Relaxed crystal structures

Y2Si3O3N4 (P-421m), relaxed in r2SCAN+rVV10:
{"group": "P-42_1m", "cell": {"a": 7.577, "c": 4.887}, "sites": [["Y", "4e", 0.1699, 0.6699, 0.4971], ["Si", "2a", 0, 0, 0], ["Si", "4e", 0.355, 0.855, 0.0548], ["O", "2c", 0, 0.5, 0.8163], ["O", "4e", 0.369, 0.869, 0.7209], ["N", "8f", 0.0763, 0.1677, 0.7918]]}

Y2Si3O3N4 (P21), relaxed in r2SCAN+rVV10:
{"group": "P2_1", "cell": {"a": 7.692, "b": 7.479, "c": 4.903, "beta": 88}, "sites": [["Y", "2a", 0.9089, 0.6699, 0.5164], ["Y", "2a", 0.5687, 0.3575, 0.4768], ["Si", "2a", 0.7562, -0.0005, 0.0184], ["Si", "2a", 0.1076, 0.8639, 0.0551], ["Si", "2a", 0.3971, 0.147, 0.0551], ["N", "2a", 0.7341, 0.4855, 0.8138], ["O", "2a", 0.1125, 0.8649, 0.7204], ["O", "2a", 0.3937, 0.1467, 0.7176], ["O", "2a", 0.8579, 0.1579, 0.8184], ["N", "2a", 0.6824, 0.8412, 0.7986], ["N", "2a", 0.9185, 0.925, 0.2194], ["N", "2a", 0.5929, 0.1042, 0.1982]]}

SrCaMgSi2O7 (P21), relaxed in r2SCAN+rVV10:
{"group": "P2_1", "cell": {"a": 5.05, "b": 7.919, "c": 7.875, "beta": 91.03}, "sites": [["Sr", "2a", 0.0126, 0, 0.0875], ["Ca", "2a", -0.0035, 0.6597, 0.415], ["Mg", "2a", 0.4966, 0.8338, 0.7465], ["Si", "2a", 0.4299, 0.4766, 0.601], ["Si", "2a", 0.4446, 0.1956, 0.8804], ["O", "2a", 0.2383, 0.696, 0.122], ["O", "2a", 0.2531, 0.9825, 0.4004], ["O", "2a", 0.276, 0.4166, 0.4286], ["O", "2a", 0.2925, 0.0243, 0.8209], ["O", "2a", 0.2832, 0.6492, 0.6606], ["O", "2a", 0.3099, 0.2552, 0.0562], ["O", "2a", 0.3254, 0.3344, 0.7401]]}
